Relaxed structures: AgLaO2

In AgLaO2, every Ag atom was replaced by Li or Au. Each began in the structure of AgLaO2, and the atoms and the lattice relaxed within its symmetry.

AgLaO2 (R-3m), relaxed in optPBE-vdW (VASP):
{"group": "R-3m", "cell": {"a": 3.838, "c": 18.664}, "sites": [["Ag", "3a", 0, 0, 0], ["La", "3b", 0, 0, 0.5], ["O", "6c", 0, 0, 0.1106]]}

AgLaO2 (R-3m), relaxed in MS2 (VASP):
{"group": "R-3m", "cell": {"a": 3.812, "c": 18.266}, "sites": [["Ag", "3a", 0, 0, 0], ["La", "3b", 0, 0, 0.5], ["O", "6c", 0, 0, 0.1108]]}

AgLaO2 (R-3m), relaxed in WC (SIESTA):
{"group": "R-3m", "cell": {"a": 3.81, "c": 18.363}, "sites": [["Ag", "3a", 0, 0, 0], ["La", "3b", 0, 0, 0.5], ["O", "6c", 0, 0, 0.111]]}

LiLaO2 (R-3m), relaxed in optPBE-vdW (VASP):
{"group": "R-3m", "cell": {"a": 3.781, "c": 17.589}, "sites": [["La", "3b", 0, 0, 0.5], ["Li", "3a", 0, 0, 0], ["O", "6c", 0, 0, 0.1018]]}

LiLaO2 (R-3m), relaxed in MS2 (VASP):
{"group": "R-3m", "cell": {"a": 3.75, "c": 17.36}, "sites": [["La", "3b", 0, 0, 0.5], ["Li", "3a", 0, 0, 0], ["O", "6c", 0, 0, 0.1021]]}

LiLaO2 (R-3m), relaxed in WC (SIESTA):
{"group": "R-3m", "cell": {"a": 3.756, "c": 17.515}, "sites": [["La", "3b", 0, 0, 0.5], ["Li", "3a", 0, 0, 0], ["O", "6c", 0, 0, 0.1029]]}

AuLaO2 (R-3m), relaxed in MS2 (VASP):
{"group": "R-3m", "cell": {"a": 3.87, "c": 17.716}, "sites": [["Au", "3a", 0, 0, 0], ["La", "3b", 0, 0, 0.5], ["O", "6c", 0, 0, 0.1127]]}

AuLaO2 (R-3m), relaxed in WC (SIESTA):
{"group": "R-3m", "cell": {"a": 3.859, "c": 17.837}, "sites": [["Au", "3a", 0, 0, 0], ["La", "3b", 0, 0, 0.5], ["O", "6c", 0, 0, 0.1126]]}

AuLaO2 (R-3m), held on the lattice of AgLaO2, relaxed in r2SCAN (our DFT code):
{"group": "R-3m", "cell": {"a": 3.82, "c": 18.457}, "sites": [["Au", "3a", 0, 0, 0], ["La", "3b", 0, 0, 0.5], ["O", "6c", 0, 0, 0.1097]]}

AuLaO2 (R-3m), held on the lattice of AgLaO2, relaxed in PBEsol (our DFT code):
{"group": "R-3m", "cell": {"a": 3.799, "c": 18.182}, "sites": [["Au", "3a", 0, 0, 0], ["La", "3b", 0, 0, 0.5], ["O", "6c", 0, 0, 0.1103]]}

AuLaO2 (R-3m), held on the lattice of AgLaO2, relaxed in optPBE-vdW (VASP):
{"group": "R-3m", "cell": {"a": 3.838, "c": 18.664}, "sites": [["Au", "3a", 0, 0, 0], ["La", "3b", 0, 0, 0.5], ["O", "6c", 0, 0, 0.1101]]}

AuLaO2 (R-3m), held on the lattice of AgLaO2, relaxed in MS2 (VASP):
{"group": "R-3m", "cell": {"a": 3.812, "c": 18.266}, "sites": [["Au", "3a", 0, 0, 0], ["La", "3b", 0, 0, 0.5], ["O", "6c", 0, 0, 0.1104]]}

AuLaO2 (R-3m), held on the lattice of AgLaO2, relaxed in HSE06 (our DFT code):
{"group": "R-3m", "cell": {"a": 3.813, "c": 18.515}, "sites": [["Au", "3a", 0, 0, 0], ["La", "3b", 0, 0, 0.5], ["O", "6c", 0, 0, 0.1095]]}

AuLaO2 (R-3m), held on the lattice of AgLaO2, relaxed in WC (SIESTA):
{"group": "R-3m", "cell": {"a": 3.81, "c": 18.363}, "sites": [["Au", "3a", 0, 0, 0], ["La", "3b", 0, 0, 0.5], ["O", "6c", 0, 0, 0.1105]]}
